Relaxed crystal structures

K2TeBr2F4 (I4/mmm), relaxed in r2SCAN:
{"group": "I4/mmm", "cell": {"a": 7.075, "c": 8.982}, "sites": [["K", "4d", 0, 0.5, 0.25], ["Te", "2a", 0, 0, 0], ["Br", "4e", 0, 0, 0.3063], ["F", "8i", 0.2918, 0, 0]]}

K2TeI6 (I4/m), relaxed in r2SCAN:
{"group": "I4/m", "cell": {"a": 8.007, "c": 12.189}, "sites": [["K", "4d", 0, 0.5, 0.25], ["Te", "2a", 0, 0, 0], ["I", "4e", 0, 0, 0.2429], ["I", "8h", 0.3152, 0.1931, 0]]}

K2TeBr4 (P4/mmm), relaxed in r2SCAN:
{"group": "P4/mmm", "cell": {"a": 7.72, "c": 4.353}, "sites": [["K", "2e", 0, 0.5, 0.5], ["Te", "1a", 0, 0, 0], ["Br", "4j", 0.2532, 0.2532, 0]]}

CsKTeI4 (Pmmm), relaxed in r2SCAN:
{"group": "Pmmm", "cell": {"a": 8.638, "b": 8.421, "c": 4.809}, "sites": [["K", "1g", 0, 0.5, 0.5], ["Cs", "1d", 0.5, 0, 0.5], ["Te", "1a", 0, 0, 0], ["I", "4y", 0.2392, 0.2565, 0]]}

CsKTeBr4 (Pmmm), relaxed in r2SCAN:
{"group": "Pmmm", "cell": {"a": 8.071, "b": 7.789, "c": 4.565}, "sites": [["K", "1g", 0, 0.5, 0.5], ["Cs", "1d", 0.5, 0, 0.5], ["Te", "1a", 0, 0, 0], ["Br", "4y", 0.237, 0.2576, 0]]}

CsKTeI4 (P-1), relaxed in r2SCAN:
{"group": "P-1", "cell": {"a": 8.522, "b": 8.54, "c": 5.07, "alpha": 99.09, "beta": 99.61, "gamma": 81.59}, "sites": [["K", "1g", 0, 0.5, 0.5], ["Cs", "1f", 0.5, 0, 0.5], ["Te", "1a", 0, 0, 0], ["I", "2i", 0.2038, 0.2561, 0.9888], ["I", "2i", 0.7273, 0.249, 0.1266]]}
